Relaxed crystal structures

Mg3Co8Ni12B6 (Fm-3m), relaxed in PBEsol:
{"group": "Fm-3m", "cell": {"a": 10.444}, "sites": [["Mg", "8c", 0.25, 0.25, 0.25], ["Mg", "4a", 0, 0, 0], ["Co", "32f", 0.3865, 0.3865, 0.3865], ["Ni", "48h", 0, 0.1707, 0.1707], ["B", "24e", 0.272, 0, 0]]}

Sc2Co8Ni13B6 (Fm-3m), relaxed in PBEsol:
{"group": "Fm-3m", "cell": {"a": 10.421}, "sites": [["Sc", "8c", 0.25, 0.25, 0.25], ["Ni", "4a", 0, 0, 0], ["Co", "32f", 0.3859, 0.3859, 0.3859], ["Ni", "48h", 0, 0.1691, 0.1691], ["B", "24e", 0.2738, 0, 0]]}

Nb2Co8Ni13B6 (Fm-3m), relaxed in PBEsol:
{"group": "Fm-3m", "cell": {"a": 10.376}, "sites": [["Nb", "8c", 0.25, 0.25, 0.25], ["Ni", "4a", 0, 0, 0], ["Co", "32f", 0.3834, 0.3834, 0.3834], ["Ni", "48h", 0, 0.1696, 0.1696], ["B", "24e", 0.2748, 0, 0]]}

Ni22ZnB6 (Fm-3m), relaxed in PBEsol:
{"group": "Fm-3m", "cell": {"a": 10.325}, "sites": [["Ni", "8c", 0.25, 0.25, 0.25], ["Zn", "4a", 0, 0, 0], ["Ni", "32f", 0.3812, 0.3812, 0.3812], ["Ni", "48h", 0, 0.1697, 0.1697], ["B", "24e", 0.2746, 0, 0]]}

Co8Ni12Al3B6 (Fm-3m), relaxed in PBEsol:
{"group": "Fm-3m", "cell": {"a": 10.335}, "sites": [["Al", "8c", 0.25, 0.25, 0.25], ["Al", "4a", 0, 0, 0], ["Co", "32f", 0.383, 0.383, 0.383], ["Ni", "48h", 0, 0.1693, 0.1693], ["B", "24e", 0.2774, 0, 0]]}
